Relaxed structures from a DFT study of Al on Ru's site at the intrinsic stacking fault on (111) in Ru (Fm-3m)

They can include metastable forms, forms that only their symmetry keeps from distorting, and reference structures, such as a clean host or a free molecule. Many lattices were held, and may come from another functional. Learned potentials proposed many of the starting structures, and made any amorphous part.

A periodic cell with the fault and a point defect at one site (1 Al and 131 Ru atoms), relaxed in r2SCAN:
132
Lattice="8.0307 -4.6366 0 0 9.2731 0 0 0 23.9451" pbc="T T T"
Ru 4.016 -2.319 0.043
Ru 6.691 -2.318 0.046
Ru 0.001 0 0.046
Ru 2.676 0 0.046
Ru 5.355 0 0.043
Ru 1.338 2.318 0.046
Ru 4.016 2.319 0.046
Ru 6.692 2.317 0.043
Ru -0.001 4.638 0.043
Ru 2.678 4.638 0.043
Ru 5.353 4.637 0.043
Ru 1.338 6.954 0.046
Ru 5.357 -3.091 2.228
Ru 1.338 -0.773 2.224
Ru 4.014 -0.772 2.229
Ru 6.694 -0.776 2.228
Ru 0 1.545 2.224
Ru 2.677 1.545 2.224
Ru 5.35 1.546 2.228
Ru 1.338 3.862 2.229
Ru 4.014 3.861 2.228
Ru 6.694 3.865 2.229
Ru 0.002 6.185 2.228
Ru 2.675 6.185 2.228
Ru 5.347 -1.542 4.411
Ru 8.029 -1.542 4.413
Ru 1.338 0.773 4.418
Ru 4.019 0.772 4.413
Ru 6.692 0.773 4.428
Ru 2.679 3.095 4.413
Ru 5.36 3.095 4.411
Ru 8.028 3.088 4.413
Ru 1.338 5.402 4.411
Ru 4.015 5.409 4.428
Ru 6.688 5.409 4.413
Ru 2.679 7.724 4.413
Ru 6.698 -2.322 6.611
Ru 0.008 0.005 6.589
Ru 2.669 0.005 6.589
Ru 5.36 0 6.583
Ru 8.028 0.006 6.583
Ru 1.338 2.309 6.589
Ru 4.01 2.315 6.611
Ru 6.689 2.313 6.583
Ru 2.68 4.642 6.583
Ru 5.347 4.636 6.583
Ru 4.019 6.949 6.583
Ru 1.338 6.961 6.611
Ru 7.994 -3.07 8.746
Ru 2.713 1.566 8.746
Ru 1.338 8.458 8.746
Ru 5.364 -3.081 8.8
Ru 4.011 -0.77 8.809
Ru 6.689 -0.786 8.8
Ru 5.344 1.555 8.8
Ru 1.338 3.859 8.809
Ru 4.019 3.85 8.8
Ru 6.696 3.866 8.809
Ru 0.014 6.186 8.8
Ru 2.663 6.186 8.8
Al 1.338 0.773 10.902
Ru 2.688 -1.544 10.962
Ru 5.356 -1.547 10.966
Ru 4.02 0.763 10.962
Ru 6.692 0.773 10.964
Ru 0.006 3.1 10.962
Ru 2.671 3.1 10.962
Ru 5.352 3.09 10.966
Ru 8.02 3.092 10.962
Ru 1.338 5.411 10.966
Ru 4.015 5.409 10.964
Ru 6.688 5.399 10.962
Ru 5.354 -3.09 13.073
Ru 1.338 -0.765 13.103
Ru 4.014 -0.772 13.073
Ru 6.692 -0.773 13.073
Ru 0.007 1.542 13.103
Ru 2.67 1.542 13.103
Ru 5.353 1.546 13.073
Ru 1.338 3.862 13.073
Ru 4.016 3.863 13.073
Ru 6.694 3.865 13.073
Ru 0.001 6.182 13.073
Ru 2.676 6.182 13.073
Ru 6.685 -3.846 15.247
Ru 5.36 -1.549 15.23
Ru 8.012 -1.548 15.247
Ru 1.338 0.773 15.207
Ru 4.023 0.79 15.247
Ru 6.692 0.773 15.238
Ru 2.696 3.089 15.247
Ru 5.348 3.088 15.23
Ru 1.338 5.416 15.23
Ru 4.015 5.409 15.238
Ru 0.012 7.712 15.247
Ru 2.665 7.712 15.247
Ru 4.013 -2.314 17.444
Ru 6.698 -2.321 17.44
Ru 5.349 -0.001 17.444
Ru 4.01 2.315 17.44
Ru 6.694 2.323 17.444
Ru 0.003 4.633 17.444
Ru 2.674 4.633 17.444
Ru 5.358 4.636 17.444
Ru 1.338 6.961 17.44
Ru 2.684 -0.004 17.452
Ru 1.338 2.327 17.452
Ru 8.023 4.632 17.452
Ru 1.338 -0.77 19.618
Ru 4.016 -0.773 19.615
Ru 6.692 -0.771 19.62
Ru 0.003 1.544 19.618
Ru 2.674 1.544 19.618
Ru 5.356 1.545 19.62
Ru 8.029 1.544 19.62
Ru 1.338 3.864 19.615
Ru 4.016 3.866 19.62
Ru 6.692 3.864 19.615
Ru 2.679 6.181 19.62
Ru 5.352 6.181 19.62
Ru 6.693 -3.863 21.806
Ru 2.676 -1.545 21.806
Ru 5.355 -1.546 21.808
Ru 1.338 0.773 21.803
Ru 4.015 0.774 21.806
Ru 6.692 0.773 21.804
Ru 0 3.09 21.806
Ru 2.677 3.09 21.806
Ru 5.353 3.091 21.808
Ru 1.338 5.41 21.808
Ru 4.015 5.409 21.804
Ru 0.001 7.728 21.806

A periodic cell with the fault and a point defect at one site (1 Al and 131 Ru atoms), relaxed in r2SCAN:
132
Lattice="8.0307 -4.6366 0 0 9.2731 0 0 0 23.9451" pbc="T T T"
Ru 4.015 -2.317 0.043
Ru 6.694 -2.318 0.043
Ru 0.002 0.001 0.043
Ru 2.677 0 0.042
Ru 5.352 0.001 0.043
Ru 1.338 2.318 0.042
Ru 4.015 2.318 0.042
Ru 6.691 2.318 0.043
Ru 0.001 4.635 0.043
Ru 2.677 4.634 0.043
Ru 5.353 4.635 0.043
Ru 1.339 6.956 0.043
Ru 5.354 -3.091 2.24
Ru 8.029 -3.093 2.224
Ru 4.018 -0.773 2.224
Ru 6.688 -0.77 2.224
Ru 2.677 1.546 2.227
Ru 5.356 1.543 2.224
Ru 1.339 3.866 2.224
Ru 4.014 3.866 2.224
Ru 6.697 3.866 2.224
Ru 0 6.182 2.24
Ru 2.677 6.177 2.224
Ru 1.336 8.5 2.224
Ru 5.356 -1.553 4.411
Ru 2.677 -1.543 4.435
Ru 1.344 0.776 4.416
Ru 4.01 0.776 4.416
Ru 6.699 0.775 4.411
Ru 0.002 3.09 4.435
Ru 2.677 3.085 4.416
Ru 5.352 3.09 4.435
Ru 8.029 3.084 4.411
Ru 1.333 5.414 4.411
Ru 4.021 5.414 4.411
Ru 6.685 5.411 4.411
Ru 6.703 -2.311 6.591
Ru 0.013 0.007 6.61
Ru 2.677 -0.025 6.558
Ru 5.341 0.007 6.61
Ru 8.03 -0.013 6.591
Ru 1.316 2.331 6.558
Ru 4.037 2.331 6.558
Ru 6.682 2.326 6.591
Ru 2.677 4.622 6.61
Ru 5.355 4.624 6.591
Ru 1.35 6.96 6.591
Ru 4.004 6.96 6.591
Al 2.677 1.546 8.745
Ru 5.354 -3.091 8.806
Ru 7.992 -3.1 8.798
Ru 4.043 -0.802 8.798
Ru 6.689 -0.771 8.802
Ru 5.393 1.536 8.798
Ru 1.327 3.902 8.798
Ru 4.027 3.902 8.798
Ru 6.696 3.866 8.802
Ru 0 6.182 8.806
Ru 2.677 6.178 8.802
Ru 1.311 8.471 8.798
Ru 2.677 -1.538 10.961
Ru 5.355 -1.546 10.969
Ru 1.345 0.776 10.983
Ru 4.009 0.776 10.983
Ru 6.693 0.772 10.969
Ru 0.006 3.087 10.961
Ru 2.677 3.084 10.983
Ru 5.347 3.087 10.961
Ru 8.03 3.09 10.969
Ru 1.338 5.411 10.969
Ru 4.015 5.411 10.969
Ru 6.691 5.409 10.969
Ru 5.354 -3.091 13.078
Ru 8.028 -3.092 13.078
Ru 4.018 -0.774 13.078
Ru 6.694 -0.774 13.066
Ru 2.677 1.546 13.078
Ru 5.356 1.544 13.078
Ru 1.338 3.866 13.078
Ru 4.016 3.866 13.078
Ru 6.69 3.863 13.066
Ru 0 6.182 13.078
Ru 2.677 6.185 13.066
Ru 1.336 8.499 13.078
Ru 6.693 -3.865 15.24
Ru 2.677 -1.539 15.22
Ru 5.355 -1.544 15.24
Ru 1.333 0.77 15.237
Ru 4.021 0.77 15.237
Ru 6.691 0.771 15.24
Ru 0.006 3.088 15.22
Ru 2.677 3.097 15.237
Ru 5.348 3.088 15.22
Ru 1.34 5.409 15.24
Ru 4.013 5.409 15.24
Ru -0.001 7.729 15.24
Ru 4.017 -2.319 17.444
Ru 6.691 -2.319 17.444
Ru 2.677 0.003 17.443
Ru 5.356 -0.001 17.443
Ru 1.341 2.317 17.443
Ru 4.013 2.317 17.443
Ru 6.693 2.317 17.444
Ru 0 4.638 17.444
Ru 2.677 4.639 17.443
Ru 5.354 4.638 17.444
Ru 8.029 4.635 17.443
Ru 1.337 6.954 17.444
Ru 5.354 -3.091 19.608
Ru 1.341 -0.773 19.615
Ru 4.013 -0.773 19.615
Ru 6.694 -0.773 19.617
Ru 0.001 1.547 19.615
Ru 2.677 1.546 19.611
Ru 5.353 1.547 19.615
Ru 1.337 3.862 19.615
Ru 4.017 3.862 19.615
Ru 6.691 3.863 19.617
Ru 0 6.182 19.608
Ru 2.677 6.184 19.617
Ru 6.692 -3.864 21.804
Ru 5.354 -1.546 21.804
Ru 8.03 -1.545 21.806
Ru 1.337 0.772 21.806
Ru 4.016 0.772 21.806
Ru 6.693 0.773 21.804
Ru 2.677 3.092 21.806
Ru 5.355 3.092 21.806
Ru 1.338 5.41 21.804
Ru 4.015 5.41 21.804
Ru 0 7.727 21.804
Ru 2.677 7.726 21.806

A periodic cell with the fault and a point defect at one site (1 Al and 131 Ru atoms), relaxed in r2SCAN:
132
Lattice="8.0307 -4.6366 0 0 9.2731 0 0 0 23.9451" pbc="T T T"
Ru 4.01 -2.315 0.038
Ru 6.694 -2.315 0.039
Ru 0 0 0.039
Ru 2.679 -0.003 0.039
Ru 1.337 2.321 0.039
Ru 4.021 2.321 0.038
Ru 6.689 2.318 0.039
Ru 0 4.631 0.038
Ru 5.352 4.634 0.039
Ru 1.342 6.954 0.039
Ru 5.354 0 0.053
Ru 2.677 4.637 0.053
Ru 5.359 -3.094 2.247
Ru 1.332 -0.769 2.228
Ru 4.024 -0.771 2.221
Ru 6.686 -0.766 2.221
Ru 0 1.538 2.228
Ru 2.672 1.543 2.247
Ru 5.351 1.537 2.221
Ru 1.344 3.87 2.221
Ru 4.007 3.866 2.221
Ru 6.699 3.867 2.228
Ru 0 6.188 2.247
Ru 2.68 6.174 2.221
Ru 6.671 -3.852 4.384
Ru 5.352 -1.556 4.419
Ru 2.664 -1.538 4.436
Ru 1.36 0.785 4.384
Ru 4.007 0.779 4.419
Ru 6.703 0.777 4.419
Ru 0 3.077 4.436
Ru 2.678 3.08 4.419
Ru 5.366 3.098 4.436
Ru 1.328 5.414 4.419
Ru 4.024 5.416 4.419
Ru 0 7.703 4.384
Ru 4.016 -2.318 6.594
Ru 6.672 -2.286 6.597
Al 0 0 6.604
Ru 2.715 0.001 6.597
Ru 5.354 0 6.591
Ru 4.015 2.318 6.594
Ru 6.675 2.285 6.597
Ru 1.358 2.35 6.597
Ru 0 4.637 6.594
Ru 2.677 4.637 6.591
Ru 5.316 4.638 6.597
Ru 1.356 6.922 6.597
Ru 5.365 -3.097 8.795
Ru 1.364 -0.788 8.834
Ru 3.999 -0.779 8.806
Ru 6.706 -0.783 8.806
Ru 2.666 1.539 8.795
Ru 0 1.575 8.834
Ru 5.356 1.563 8.806
Ru 6.666 3.849 8.834
Ru 1.325 3.853 8.806
Ru 4.031 3.857 8.806
Ru 0 6.195 8.795
Ru 2.674 6.199 8.806
Ru 6.691 -3.863 10.968
Ru 2.675 -1.544 10.957
Ru 5.352 -1.546 10.968
Ru 1.34 0.774 10.968
Ru 4.016 0.775 10.968
Ru 6.694 0.771 10.968
Ru 0 3.089 10.957
Ru 2.679 3.09 10.968
Ru 5.356 3.092 10.957
Ru 1.337 5.408 10.968
Ru 4.015 5.411 10.968
Ru 0 7.726 10.968
Ru 5.355 -3.092 13.069
Ru 1.338 -0.772 13.075
Ru 4.015 -0.772 13.071
Ru 6.692 -0.773 13.071
Ru 0 1.544 13.075
Ru 2.676 1.545 13.069
Ru 5.355 1.546 13.071
Ru 1.339 3.863 13.071
Ru 4.016 3.864 13.071
Ru 6.693 3.864 13.075
Ru 0 6.184 13.069
Ru 2.676 6.182 13.071
Ru 6.696 -3.866 15.237
Ru 2.677 -1.546 15.229
Ru 5.35 -1.542 15.235
Ru 1.335 0.771 15.237
Ru 4.021 0.774 15.235
Ru 6.691 0.768 15.235
Ru 0 3.092 15.229
Ru 2.68 3.095 15.235
Ru 5.353 3.091 15.229
Ru 1.34 5.404 15.235
Ru 4.01 5.41 15.235
Ru 0 7.732 15.237
Ru 4.017 -2.319 17.439
Ru 6.691 -2.32 17.44
Ru 0 0 17.436
Ru 2.676 0.002 17.44
Ru 5.354 0 17.437
Ru 1.34 2.317 17.44
Ru 4.014 2.317 17.439
Ru 6.694 2.318 17.44
Ru 0 4.639 17.439
Ru 2.677 4.637 17.437
Ru 5.354 4.638 17.44
Ru 1.337 6.954 17.44
Ru 5.352 -3.09 19.611
Ru 1.339 -0.773 19.613
Ru 4.016 -0.773 19.611
Ru 6.692 -0.772 19.611
Ru 0 1.546 19.613
Ru 2.678 1.546 19.611
Ru 5.354 1.545 19.611
Ru 1.339 3.864 19.611
Ru 4.015 3.864 19.611
Ru 6.692 3.863 19.613
Ru 0 6.18 19.611
Ru 2.677 6.181 19.611
Ru 6.693 -3.864 21.8
Ru 2.677 -1.545 21.804
Ru 5.355 -1.547 21.801
Ru 1.338 0.773 21.8
Ru 4.013 0.773 21.801
Ru 6.693 0.775 21.801
Ru 0 3.091 21.804
Ru 2.676 3.089 21.801
Ru 5.354 3.091 21.804
Ru 1.337 5.411 21.801
Ru 4.018 5.409 21.801
Ru 0 7.728 21.8

A periodic cell with the fault and a point defect at one site (1 Al and 131 Ru atoms), relaxed in r2SCAN:
132
Lattice="8.0307 -4.6366 0 0 9.2731 0 0 0 23.9451" pbc="T T T"
Ru 4.007 -2.313 0.041
Ru 6.701 -2.313 0.041
Ru 2.677 -0.026 0.008
Ru 1.316 2.331 0.008
Ru 4.038 2.331 0.008
Ru 6.684 2.323 0.041
Ru 0 4.627 0.041
Ru 5.354 4.627 0.041
Ru 1.347 6.96 0.041
Ru 0.012 0.007 0.056
Ru 5.341 0.007 0.056
Ru 2.677 4.622 0.056
Ru 5.354 -3.091 2.23
Ru 7.991 -3.091 2.229
Ru 4.035 -0.807 2.229
Ru 6.693 -0.773 2.23
Al 2.677 1.546 2.231
Ru 5.393 1.545 2.229
Ru 1.319 3.898 2.229
Ru 4.035 3.898 2.229
Ru 6.692 3.863 2.23
Ru 0 6.182 2.23
Ru 2.677 6.183 2.23
Ru 1.319 8.466 2.229
Ru 6.702 -3.869 4.426
Ru 2.677 -1.532 4.41
Ru 5.353 -1.534 4.426
Ru 6.682 0.768 4.426
Ru 0.012 3.084 4.41
Ru 5.342 3.084 4.41
Ru 1.348 5.403 4.426
Ru 4.006 5.403 4.426
Ru 0.001 7.739 4.426
Ru 1.316 0.76 4.454
Ru 4.038 0.76 4.454
Ru 2.677 3.117 4.454
Ru 6.685 -2.317 6.601
Ru 0.004 0.003 6.578
Ru 2.677 0.007 6.596
Ru 5.349 0.003 6.578
Ru 8.026 0.005 6.601
Ru 1.344 2.315 6.596
Ru 4.01 2.315 6.596
Ru 6.699 2.32 6.601
Ru 2.677 4.631 6.578
Ru 5.359 4.642 6.601
Ru 1.336 6.948 6.601
Ru 4.018 6.948 6.601
Ru 5.354 -3.091 8.791
Ru 8.029 -3.088 8.807
Ru 4.014 -0.776 8.807
Ru 6.697 -0.776 8.807
Ru 2.677 1.546 8.806
Ru 5.356 1.548 8.807
Ru 1.335 3.864 8.807
Ru 4.019 3.864 8.807
Ru 6.687 3.861 8.807
Ru 0 6.182 8.791
Ru 2.677 6.188 8.807
Ru 1.34 8.497 8.807
Ru 6.691 -3.864 10.965
Ru 5.354 -1.546 10.965
Ru 8.03 -1.545 10.964
Ru 1.339 0.773 10.966
Ru 4.015 0.773 10.966
Ru 6.693 0.773 10.965
Ru 2.677 3.091 10.966
Ru 5.355 3.092 10.964
Ru 1.338 5.41 10.965
Ru 4.016 5.41 10.965
Ru -0.001 7.727 10.965
Ru 2.677 7.727 10.964
Ru 5.354 -3.091 13.069
Ru 1.339 -0.772 13.07
Ru 4.015 -0.772 13.07
Ru 6.692 -0.772 13.072
Ru 0 1.545 13.07
Ru 2.677 1.546 13.071
Ru 5.353 1.545 13.07
Ru 1.339 3.864 13.07
Ru 4.015 3.864 13.07
Ru 6.693 3.864 13.072
Ru 0 6.182 13.069
Ru 2.677 6.181 13.072
Ru 6.692 -3.863 15.232
Ru 5.353 -1.546 15.232
Ru 8.028 -1.544 15.233
Ru 1.338 0.772 15.234
Ru 4.016 0.772 15.234
Ru 6.692 0.774 15.232
Ru 2.677 3.092 15.234
Ru 5.356 3.092 15.233
Ru 1.338 5.409 15.232
Ru 4.016 5.409 15.232
Ru 0.001 7.727 15.232
Ru 2.677 7.725 15.233
Ru 4.014 -2.318 17.437
Ru 6.693 -2.318 17.437
Ru 0 0 17.44
Ru 2.677 0 17.437
Ru 5.354 0 17.44
Ru 1.339 2.318 17.437
Ru 4.015 2.318 17.437
Ru 6.691 2.319 17.437
Ru 0 4.635 17.437
Ru 2.677 4.637 17.44
Ru 5.354 4.635 17.437
Ru 1.34 6.956 17.437
Ru 5.354 -3.091 19.623
Ru 8.029 -3.093 19.608
Ru 4.018 -0.773 19.608
Ru 6.688 -0.77 19.607
Ru 2.677 1.546 19.609
Ru 5.356 1.543 19.608
Ru 1.339 3.867 19.608
Ru 4.015 3.867 19.608
Ru 6.697 3.866 19.607
Ru 0 6.182 19.623
Ru 2.677 6.177 19.607
Ru 1.336 8.5 19.608
Ru 5.358 -1.554 21.795
Ru 2.677 -1.539 21.822
Ru 1.345 0.777 21.802
Ru 4.009 0.777 21.802
Ru 6.701 0.773 21.795
Ru 0.006 3.088 21.822
Ru 2.677 3.083 21.802
Ru 5.348 3.088 21.822
Ru 8.027 3.083 21.795
Ru 1.333 5.417 21.795
Ru 4.02 5.417 21.795
Ru 6.683 5.41 21.795

A periodic cell with the fault and a point defect at one site (1 Al and 131 Ru atoms), relaxed in r2SCAN:
132
Lattice="8.0307 -4.6366 0 0 9.2731 0 0 0 23.9451" pbc="T T T"
Ru 4.015 -2.318 0.044
Ru 6.673 -2.285 0.044
Al 0 0 0.044
Ru 2.715 0 0.044
Ru 5.354 0 0.044
Ru 4.015 2.318 0.044
Ru 6.673 2.285 0.044
Ru 1.357 2.351 0.044
Ru 0 4.637 0.044
Ru 2.677 4.637 0.044
Ru 5.316 4.637 0.044
Ru 1.357 6.922 0.044
Ru 5.367 -3.098 2.217
Ru 4.006 -0.777 2.233
Ru 6.701 -0.778 2.233
Ru 2.664 1.538 2.217
Ru 5.354 1.556 2.233
Ru 1.33 3.858 2.233
Ru 4.024 3.859 2.233
Ru 0 6.197 2.217
Ru 2.676 6.192 2.233
Ru 1.363 -0.787 2.264
Ru 0 1.574 2.264
Ru 6.668 3.85 2.264
Ru 6.698 -3.867 4.421
Ru 2.669 -1.541 4.404
Ru 5.351 -1.54 4.427
Ru 1.333 0.769 4.421
Ru 4.022 0.773 4.427
Ru 6.689 0.767 4.427
Ru 0 3.082 4.404
Ru 2.68 3.097 4.427
Ru 5.361 3.095 4.404
Ru 1.342 5.404 4.427
Ru 4.009 5.409 4.427
Ru 0 7.734 4.421
Ru 4.019 -2.32 6.599
Ru 6.691 -2.316 6.598
Ru 0 0 6.596
Ru 2.68 0 6.598
Ru 5.354 0 6.584
Ru 1.34 2.321 6.598
Ru 4.012 2.316 6.599
Ru 6.691 2.316 6.598
Ru 0 4.641 6.599
Ru 2.677 4.637 6.584
Ru 5.351 4.637 6.598
Ru 1.34 6.952 6.598
Ru 5.356 -3.092 8.8
Ru 1.338 -0.773 8.803
Ru 4.014 -0.773 8.801
Ru 6.693 -0.774 8.801
Ru 0 1.545 8.803
Ru 2.675 1.544 8.8
Ru 5.355 1.547 8.801
Ru 1.338 3.862 8.801
Ru 4.017 3.864 8.801
Ru 6.693 3.864 8.803
Ru 0 6.185 8.8
Ru 2.676 6.183 8.801
Ru 6.691 -3.863 10.963
Ru 2.677 -1.546 10.961
Ru 5.354 -1.545 10.964
Ru 1.339 0.773 10.963
Ru 4.015 0.772 10.964
Ru 6.692 0.773 10.964
Ru 0 3.091 10.961
Ru 2.676 3.091 10.964
Ru 5.354 3.091 10.961
Ru 1.339 5.41 10.964
Ru 4.016 5.409 10.964
Ru 0 7.727 10.963
Ru 5.354 -3.091 13.073
Ru 1.339 -0.773 13.071
Ru 4.015 -0.772 13.07
Ru 6.692 -0.773 13.07
Ru 0 1.546 13.071
Ru 2.677 1.546 13.073
Ru 5.354 1.545 13.07
Ru 1.339 3.863 13.07
Ru 4.016 3.864 13.07
Ru 6.691 3.863 13.071
Ru 0 6.182 13.073
Ru 2.676 6.182 13.07
Ru 6.693 -3.864 15.231
Ru 2.675 -1.544 15.234
Ru 5.355 -1.547 15.233
Ru 1.338 0.773 15.231
Ru 4.014 0.773 15.233
Ru 6.693 0.774 15.233
Ru 0 3.089 15.234
Ru 2.676 3.09 15.233
Ru 5.356 3.092 15.234
Ru 1.338 5.411 15.233
Ru 4.017 5.409 15.233
Ru 0 7.728 15.231
Ru 4.012 -2.316 17.435
Ru 6.691 -2.316 17.436
Ru 0 0 17.438
Ru 2.68 0 17.436
Ru 5.354 0 17.45
Ru 1.34 2.321 17.436
Ru 4.019 2.32 17.435
Ru 6.691 2.316 17.436
Ru 0 4.632 17.435
Ru 2.677 4.637 17.45
Ru 5.351 4.636 17.436
Ru 1.34 6.953 17.436
Ru 5.361 -3.095 19.63
Ru 1.333 -0.769 19.613
Ru 4.022 -0.773 19.607
Ru 6.689 -0.767 19.607
Ru 0 1.539 19.613
Ru 2.669 1.541 19.63
Ru 5.351 1.54 19.607
Ru 1.342 3.869 19.607
Ru 4.009 3.864 19.607
Ru 6.698 3.867 19.613
Ru 0 6.191 19.63
Ru 2.68 6.176 19.607
Ru 6.668 -3.85 21.77
Ru 5.354 -1.556 21.801
Ru 2.664 -1.538 21.816
Ru 1.363 0.787 21.77
Ru 4.006 0.777 21.801
Ru 6.701 0.778 21.801
Ru 0 3.076 21.816
Ru 2.676 3.081 21.801
Ru 5.367 3.098 21.816
Ru 1.33 5.415 21.801
Ru 4.024 5.414 21.801
Ru 0 7.699 21.77
